Relaxed surfaces of PdPtSb2Se2 (P21)

Miller indices refer to the conventional cell with roughly a = 6.3 Å, b = 6.4 Å, c = 6.4 Å, beta = 90.1°. A slab's termination, or an adsorbate's site, needn't be the most stable one. Unless it was free, the lattice is the bulk crystal's, which may come from another functional.

A (100) slab (4 Pd, 4 Pt, 8 Sb and 8 Se atoms), relaxed in r2SCAN:
24
Lattice="6.4131 0 0 0 6.3842 0 0 0 25.4113" pbc="T T F"
Se 4.102 5.557 7.148
Se 0.946 4.081 7.201
Pt 3.26 3.307 8.026
Pd 0.054 6.355 8.004
Sb 2.508 0.783 8.52
Sb 5.713 2.497 8.561
Sb 2.324 3.982 10.389
Sb 5.512 5.666 10.388
Pd 3.058 0.034 11.132
Pt 6.289 3.229 11.115
Se 0.623 0.811 11.905
Se 3.855 2.462 11.92
Se 0.649 3.972 13.492
Se 3.829 5.622 13.507
Pd 6.265 0.015 14.279
Pt 3.083 3.205 14.296
Sb 2.306 0.767 15.023
Sb 5.531 2.451 15.022
Sb 2.506 3.936 16.85
Sb 5.715 5.651 16.891
Pd 3.261 0.079 17.407
Pt 0.053 3.126 17.385
Se 4.152 2.352 18.21
Se 0.895 0.877 18.263

A (100) slab with H added as an adsorbate (1 H, 4 Pd, 4 Pt, 8 Sb and 8 Se atoms), relaxed in r2SCAN with the first 12 atoms held:
25
Lattice="0 6.3842 0 -6.4131 0 0 0 0 25.4113" pbc="T T F"
Se -2.311 5.557 5.898
Se -5.467 4.081 5.951
Pt -3.153 3.307 6.776
Pd -6.359 6.355 6.754
Sb -3.905 0.783 7.27
Sb -0.7 2.497 7.311
Sb -4.089 3.982 9.139
Sb -0.901 5.666 9.138
Pd -3.355 0.034 9.882
Pt -0.124 3.229 9.865
Se -5.79 0.811 10.655
Se -2.558 2.462 10.67
Se -5.767 3.979 12.274
Se -2.6 5.62 12.265
Pd -0.15 0.015 13.043
Pt -3.334 3.211 13.059
Sb -4.114 0.773 13.777
Sb -0.884 2.453 13.796
Sb -3.95 3.949 15.607
Sb -0.777 5.689 15.622
Pd -3.233 0.093 16.183
Pt -0.017 3.204 16.221
Se -5.593 0.846 17.01
Se -2.377 2.376 17.03
H -6.074 3.719 17.679

A (100) slab with H added as an adsorbate (1 H, 4 Pd, 4 Pt, 8 Sb and 8 Se atoms), relaxed in r2SCAN with the first 12 atoms held:
25
Lattice="0 6.3842 0 -6.4131 0 0 0 0 25.4113" pbc="T T F"
Se -2.311 5.557 5.898
Se -5.467 4.081 5.951
Pt -3.153 3.307 6.776
Pd -6.359 6.355 6.754
Sb -3.905 0.783 7.27
Sb -0.7 2.497 7.311
Sb -4.089 3.982 9.139
Sb -0.901 5.666 9.138
Pd -3.355 0.034 9.882
Pt -0.124 3.229 9.865
Se -5.79 0.811 10.655
Se -2.558 2.462 10.67
Se -5.783 3.984 12.248
Se -2.576 5.618 12.282
Pd -0.135 0.021 13.057
Pt -3.334 3.224 13.064
Sb -4.092 0.778 13.796
Sb -0.888 2.465 13.782
Sb -3.968 3.931 15.602
Sb -0.728 5.677 15.652
Pd -3.218 0.037 16.221
Pt -0.02 3.159 16.159
Se -2.322 2.409 16.981
Se -5.601 0.907 17.078
H -2.825 5.831 17.637

A (100) slab with O2H added as an adsorbate (1 H, 2 O, 4 Pd, 4 Pt, 8 Sb and 8 Se atoms), relaxed in r2SCAN with the first 12 atoms held:
27
Lattice="0 6.3842 0 -6.4131 0 0 0 0 25.4113" pbc="T T F"
Se -2.311 5.557 5.898
Se -5.467 4.081 5.951
Pt -3.153 3.307 6.776
Pd -6.359 6.355 6.754
Sb -3.905 0.783 7.27
Sb -0.7 2.497 7.311
Sb -4.089 3.982 9.139
Sb -0.901 5.666 9.138
Pd -3.355 0.034 9.882
Pt -0.124 3.229 9.865
Se -5.79 0.811 10.655
Se -2.558 2.462 10.67
Se -5.765 3.979 12.27
Se -2.604 5.623 12.261
Pd -0.159 0.02 13.033
Pt -3.342 3.211 13.059
Sb -4.127 0.773 13.768
Sb -0.886 2.458 13.801
Sb -3.981 3.929 15.592
Sb -0.796 5.684 15.585
Pd -3.246 0.062 16.157
Pt -0.078 3.191 16.171
Se -5.609 0.795 16.991
Se -2.398 2.336 16.972
O -6.242 3.757 18.162
O -4.91 4.156 18.477
H -5.029 5.104 18.657

A (100) slab with O2H added as an adsorbate (1 H, 2 O, 4 Pd, 4 Pt, 8 Sb and 8 Se atoms), relaxed in r2SCAN with the first 12 atoms held:
27
Lattice="0 6.3842 0 -6.4131 0 0 0 0 25.4113" pbc="T T F"
Se -2.311 5.557 5.898
Se -5.467 4.081 5.951
Pt -3.153 3.307 6.776
Pd -6.359 6.355 6.754
Sb -3.905 0.783 7.27
Sb -0.7 2.497 7.311
Sb -4.089 3.982 9.139
Sb -0.901 5.666 9.138
Pd -3.355 0.034 9.882
Pt -0.124 3.229 9.865
Se -5.79 0.811 10.655
Se -2.558 2.462 10.67
Se -5.791 3.962 12.26
Se -2.587 5.608 12.287
Pt -3.348 3.198 13.045
Pd -0.168 0.006 13.078
Sb -4.136 0.761 13.787
Sb -0.91 2.443 13.782
Sb -3.969 3.93 15.533
Sb -0.72 5.681 15.777
Pd -3.207 0.06 16.109
Pt -0.01 3.163 16.138
Se -2.327 2.434 16.925
Se -5.564 0.952 17.104
O -1.997 5.501 17.738
H -0.837 0.182 18.792
O -1.786 6.343 18.866

A (100) slab with O2H added as an adsorbate (1 H, 2 O, 4 Pd, 4 Pt, 8 Sb and 8 Se atoms), relaxed in r2SCAN with the first 12 atoms held:
27
Lattice="0 6.3842 0 -6.4131 0 0 0 0 25.4113" pbc="T T F"
Se -2.311 5.557 5.898
Se -5.467 4.081 5.951
Pt -3.153 3.307 6.776
Pd -6.359 6.355 6.754
Sb -3.905 0.783 7.27
Sb -0.7 2.497 7.311
Sb -4.089 3.982 9.139
Sb -0.901 5.666 9.138
Pd -3.355 0.034 9.882
Pt -0.124 3.229 9.865
Se -5.79 0.811 10.655
Se -2.558 2.462 10.67
Se -5.871 3.915 12.328
Se -2.673 5.582 12.333
Pd -0.265 6.372 12.937
Pt -3.441 3.128 13.079
Sb -4.274 0.683 13.786
Sb -1.008 2.34 13.817
Sb -4.103 3.799 15.624
Pt -0.1 2.896 16.236
Pd -3.367 6.301 16.198
Sb -1.009 5.317 16.664
Se -2.451 2.17 16.981
Se -5.597 0.76 17.202
O -1.442 5.091 18.62
O -0.269 4.516 19.266
H -6.342 5.293 19.733
